Relaxed crystal structures

LiBeBO3 (C2221), relaxed in r2SCAN:
{"group": "C222_1", "cell": {"a": 4.116, "b": 10.452, "c": 3.89}, "sites": [["B", "4b", 0, 0.0824, 0.25], ["Li", "4b", 0, 0.416, 0.25], ["Be", "4b", 0, 0.7516, 0.25], ["O", "4a", 0.1797, 0, 0], ["O", "8c", 0.2188, 0.1675, 0.4488]]}

Li2BeB2O5 (C2221), relaxed in r2SCAN:
{"group": "C222_1", "cell": {"a": 4.007, "b": 16.956, "c": 4.134}, "sites": [["B", "4b", 0, 0.0495, 0.25], ["B", "4b", 0, 0.649, 0.25], ["Li", "4b", 0, 0.4533, 0.25], ["Li", "4b", 0, 0.8528, 0.25], ["Be", "4b", 0, 0.2488, 0.25], ["O", "4a", 0.1629, 0, 0], ["O", "8c", 0.2566, 0.098, 0.4203], ["O", "8c", 0.3036, 0.2004, 0.03]]}

LiBeBO3 (Cc), relaxed in r2SCAN:
{"group": "Cc", "cell": {"a": 4.636, "b": 8.403, "c": 4.455, "beta": 102.96}, "sites": [["B", "4a", 0, 0.0839, 0], ["Li", "4a", -0.0165, 0.4159, -0.0045], ["Be", "4a", -0.0222, 0.7533, -0.0162], ["O", "4a", 0.3111, 0.1057, 0.0825], ["O", "4a", 0.4069, 0.4296, 0.1463], ["O", "4a", 0.3422, 0.716, 0.1093]]}

LiB2O2N (Cc), relaxed in r2SCAN:
{"group": "Cc", "cell": {"a": 7.96, "b": 4.77, "c": 4.262, "beta": 89.17}, "sites": [["B", "4a", 0.163, 0.1367, 0], ["B", "4a", 0.8217, 0.1628, -0.0211], ["Li", "4a", -0.0087, 0.3415, 0.4701], ["N", "4a", 0.1977, 0.1372, 0.3446], ["O", "4a", 0.7958, 0.1287, 0.3356], ["O", "4a", -0.0041, 0.2593, 0.9186]]}

LiBeBO3 (P21), relaxed in r2SCAN:
{"group": "P2_1", "cell": {"a": 4.796, "b": 4.29, "c": 4.804, "beta": 120.37}, "sites": [["B", "2a", 0.3425, 0.5, 0.0111], ["Be", "2a", 0.3318, 0.0105, 0.3256], ["Li", "2a", 0.9966, 0.9823, 0.6661], ["O", "2a", 0.4052, 0.8518, 0.0499], ["O", "2a", 0.3929, 0.3819, 0.3192], ["O", "2a", 0.0254, 0.438, 0.7441]]}
